Relaxed structures from a DFT study of these cases:
- interstitial C in PtAl (P213)
- off-center C on Al's site in PtAl (P213)
- off-center C on Pt's site in PtAl (P213)

They can include metastable forms and reference structures, such as a clean host or a free molecule. Learned potentials proposed many of the starting structures, and made any amorphous part.

A periodic cell (Al108CPt107), relaxed in r2SCAN:
216
Lattice="14.6395 0 0 0 14.6395 0 0 0 14.6395" pbc="T T T"
Pt 5.61 0.764 0.748
Al 1.647 3.283 0.717
Al 1.673 13.104 0.691
Pt 10.533 0.758 0.755
Al 6.541 3.197 0.756
Al 11.44 3.206 0.757
Pt 5.623 5.63 0.757
Pt 10.512 5.646 0.754
Pt 0.745 5.684 0.753
Al 1.683 8.112 0.758
Al 6.557 8.085 0.762
Al 11.439 8.099 0.758
Pt 5.634 10.531 0.761
Pt 10.534 10.539 0.756
Pt 0.768 10.561 0.756
Al 6.555 12.97 0.76
Al 11.476 12.986 0.767
Al 3.048 0.726 1.608
Al 13.108 0.797 1.635
Al 8.079 0.764 1.667
Pt 4.072 3.15 1.662
Pt 8.998 3.2 1.675
Pt 13.895 3.237 1.662
Al 3.193 5.641 1.676
Al 8.073 5.642 1.677
Al 12.942 5.686 1.677
Pt 4.123 8.078 1.682
Pt 9.004 8.082 1.679
Pt 13.885 8.104 1.685
Al 3.2 10.534 1.692
Al 8.089 10.528 1.677
Al 12.975 10.555 1.677
Pt 4.083 12.975 1.666
Pt 9.016 12.968 1.678
Pt 13.985 13.054 1.685
C 0.897 0.165 1.773
Al 0.722 1.65 3.173
Al 5.62 1.661 3.184
Al 10.528 1.685 3.181
Pt 1.662 4.092 3.172
Pt 6.541 4.109 3.182
Pt 11.444 4.136 3.188
Al 0.755 6.556 3.201
Al 5.637 6.556 3.198
Al 10.513 6.57 3.2
Pt 1.697 8.99 3.205
Pt 6.57 9.002 3.193
Pt 11.45 9.016 3.195
Al 0.763 11.36 3.23
Al 5.644 11.438 3.196
Al 10.53 11.455 3.196
Pt 6.568 13.878 3.186
Pt 11.477 13.905 3.176
Pt 1.76 13.682 3.339
Pt 3.163 1.64 4.075
Pt 8.072 1.682 4.109
Pt 12.963 1.68 4.1
Al 4.104 4.093 4.105
Al 8.985 4.119 4.11
Al 13.869 4.122 4.116
Pt 3.189 6.54 4.118
Pt 8.071 6.565 4.119
Pt 12.953 6.567 4.123
Al 4.131 8.974 4.126
Al 9.003 9.002 4.117
Al 13.877 8.991 4.129
Pt 8.086 11.448 4.118
Pt 12.967 11.444 4.121
Al 4.175 13.85 4.137
Al 9.01 13.885 4.106
Pt 3.233 11.428 4.175
Al 13.863 13.862 4.184
Pt 0.758 0.74 5.634
Pt 5.632 0.756 5.628
Pt 10.524 0.76 5.62
Al 1.68 3.178 5.629
Al 6.559 3.195 5.63
Al 11.44 3.204 5.629
Pt 0.756 5.62 5.629
Pt 5.631 5.624 5.626
Pt 10.511 5.635 5.624
Al 6.562 8.074 5.641
Al 11.435 8.082 5.639
Pt 5.639 10.507 5.638
Pt 10.515 10.52 5.632
Al 6.571 12.954 5.642
Al 11.435 12.962 5.635
Al 1.683 8.058 5.65
Pt 0.755 10.48 5.67
Al 1.682 12.896 5.747
Al 3.2 0.752 6.549
Al 8.083 0.763 6.55
Al 12.955 0.767 6.557
Pt 4.123 3.187 6.551
Pt 9.003 3.195 6.556
Pt 13.879 3.198 6.555
Al 3.2 5.625 6.557
Al 8.078 5.639 6.554
Al 12.953 5.639 6.556
Pt 4.13 8.053 6.571
Pt 9.005 8.071 6.563
Pt 13.877 8.067 6.572
Al 3.218 10.491 6.582
Al 8.083 10.52 6.558
Al 12.952 10.514 6.564
Pt 4.148 12.945 6.591
Pt 9.009 12.962 6.556
Pt 13.87 12.95 6.588
Al 0.76 1.682 8.074
Al 5.644 1.678 8.074
Al 10.515 1.678 8.076
Pt 1.681 4.116 8.067
Pt 6.564 4.124 8.067
Pt 11.437 4.122 8.073
Al 0.76 6.551 8.079
Al 5.644 6.552 8.081
Al 10.517 6.556 8.081
Pt 1.684 8.989 8.085
Pt 6.563 9.002 8.076
Pt 11.437 9.003 8.077
Al 0.756 11.426 8.101
Al 5.652 11.434 8.089
Al 10.518 11.439 8.082
Pt 1.686 13.887 8.092
Pt 6.574 13.885 8.077
Pt 11.436 13.886 8.078
Pt 3.201 1.685 8.992
Pt 8.076 1.684 9
Pt 12.953 1.689 8.993
Al 4.121 4.12 8.987
Al 8.998 4.121 8.995
Al 13.876 4.122 8.991
Pt 3.195 6.557 9.003
Pt 8.073 6.562 9.004
Pt 12.953 6.561 9.002
Al 4.123 8.992 9.006
Al 8.998 9 9.001
Al 13.874 8.997 9.004
Pt 3.202 11.437 9.004
Pt 8.081 11.444 9.005
Pt 12.95 11.441 9.006
Al 4.127 13.881 9.006
Al 9.001 13.879 9.001
Al 13.868 13.882 9.005
Pt 0.748 0.761 10.497
Pt 5.638 0.762 10.516
Pt 10.513 0.76 10.521
Al 1.679 3.196 10.507
Al 6.563 3.207 10.513
Al 11.434 3.2 10.517
Pt 0.755 5.636 10.515
Pt 5.635 5.634 10.518
Pt 10.514 5.638 10.522
Al 1.678 8.079 10.524
Al 6.557 8.085 10.524
Al 11.437 8.085 10.521
Pt 0.755 10.517 10.521
Pt 5.634 10.524 10.524
Pt 10.517 10.523 10.524
Al 1.682 12.958 10.512
Al 6.562 12.965 10.523
Al 11.438 12.966 10.524
Al 3.199 0.775 11.43
Al 8.081 0.765 11.44
Al 12.957 0.774 11.434
Pt 4.133 3.201 11.442
Pt 8.997 3.202 11.44
Pt 13.879 3.201 11.43
Al 3.202 5.642 11.438
Al 8.079 5.646 11.44
Al 12.958 5.646 11.437
Pt 4.12 8.081 11.449
Pt 9 8.082 11.446
Pt 13.88 8.085 11.449
Al 3.199 10.527 11.441
Al 8.081 10.524 11.443
Al 12.96 10.532 11.446
Pt 4.119 12.956 11.446
Pt 9 12.961 11.449
Pt 13.886 12.967 11.445
Pt 1.671 4.126 12.931
Pt 11.447 4.117 12.948
Pt 1.678 13.923 12.936
Al 0.727 1.649 12.968
Al 5.647 1.686 12.958
Al 10.522 1.688 12.963
Pt 6.561 4.128 12.956
Al 0.759 6.573 12.954
Al 5.639 6.565 12.961
Al 10.52 6.565 12.961
Pt 1.682 9.018 12.959
Pt 6.561 9.012 12.963
Pt 11.446 9.012 12.958
Al 0.764 11.461 12.956
Al 5.64 11.451 12.968
Al 10.531 11.456 12.966
Pt 6.558 13.895 12.961
Pt 11.461 13.901 12.959
Pt 3.121 1.709 13.893
Pt 8.08 1.69 13.884
Pt 12.997 1.693 13.909
Al 4.115 4.126 13.869
Al 8.998 4.128 13.876
Al 13.882 4.126 13.867
Pt 3.19 6.569 13.882
Pt 8.073 6.572 13.884
Pt 12.955 6.576 13.88
Al 4.118 9.008 13.885
Al 9.002 9.012 13.881
Al 13.881 9.025 13.885
Pt 3.188 11.453 13.886
Pt 8.081 11.454 13.886
Pt 12.975 11.487 13.889
Al 4.099 13.905 13.868
Al 9.007 13.888 13.879
Al 13.93 13.958 13.871
